Relaxed crystal structures

LiCaCu2As2 (P-3m1), relaxed in r2SCAN:
{"group": "P-3m1", "cell": {"a": 4.116, "c": 6.872}, "sites": [["Li", "1a", 0, 0, 0], ["Ca", "1b", 0, 0, 0.5], ["Cu", "2d", "1/3", "2/3", 0.1517], ["As", "2d", "1/3", "2/3", 0.7717]]}

LiCuAs (F-43m), relaxed in r2SCAN:
{"group": "F-43m", "cell": {"a": 5.709}, "sites": [["Cu", "4a", 0, 0, 0], ["Li", "4b", 0.5, 0.5, 0.5], ["As", "4c", 0.25, 0.25, 0.25]]}

CuAs3 (Im-3m), relaxed in r2SCAN:
{"group": "Im-3m", "cell": {"a": 5.219}, "sites": [["Cu", "2a", 0, 0, 0], ["As", "6b", 0, 0.5, 0.5]]}

Li3Cu (Fm-3m), relaxed in r2SCAN:
{"group": "Fm-3m", "cell": {"a": 6.23}, "sites": [["Cu", "4a", 0, 0, 0], ["Li", "4b", 0.5, 0.5, 0.5], ["Li", "8c", 0.25, 0.25, 0.25]]}

LiCu2As2 (I4/mmm), relaxed in r2SCAN:
{"group": "I4/mmm", "cell": {"a": 4.015, "c": 10.225}, "sites": [["Li", "2a", 0, 0, 0], ["Cu", "4d", 0, 0.5, 0.25], ["As", "4e", 0, 0, 0.3825]]}

LiCu2As (Fm-3m), relaxed in PBEsol:
{"group": "Fm-3m", "cell": {"a": 5.873}, "sites": [["As", "4a", 0, 0, 0], ["Li", "4b", 0.5, 0.5, 0.5], ["Cu", "8c", 0.25, 0.25, 0.25]]}

LiCuAs (P4/nmm), relaxed in r2SCAN:
{"group": "P4/nmm", "origin": 1, "cell": {"a": 3.808, "c": 6.293}, "sites": [["Cu", "2a", 0, 0, 0], ["Li", "2c", 0, 0.5, 0.6659], ["As", "2c", 0, 0.5, 0.2455]]}

Li5As2 (R-3m), relaxed in r2SCAN:
{"group": "R-3m", "cell": {"a": 4.303, "c": 20.905}, "sites": [["Li", "3a", 0, 0, 0], ["As", "6c", 0, 0, 0.2559], ["Li", "6c", 0, 0, 0.1301], ["Li", "6c", 0, 0, 0.3844]]}

Li2As (Fm-3m), relaxed in PBEsol:
{"group": "Fm-3m", "cell": {"a": 5.985}, "sites": [["As", "4a", 0, 0, 0], ["Li", "8c", 0.25, 0.25, 0.25]]}

Li4CuAs2 (R3m), relaxed in r2SCAN:
{"group": "R3m", "cell": {"a": 4.179, "c": 20.922}, "sites": [["Li", "3a", 0, 0, 0], ["As", "3a", 0, 0, 0.2591], ["As", "3a", 0, 0, 0.7463], ["Li", "3a", 0, 0, 0.1327], ["Li", "3a", 0, 0, 0.8737], ["Cu", "3a", 0, 0, 0.3798], ["Li", "3a", 0, 0, 0.619]]}

CaCu2As2 (C2/m), relaxed in r2SCAN:
{"group": "I2/m", "cell": {"a": 4.225, "b": 4.114, "c": 10.2, "beta": 88.83}, "sites": [["Ca", "2a", 0, 0, 0], ["Cu", "4i", 0.4313, 0, 0.2443], ["As", "4i", 0.9347, 0, 0.3743]]}
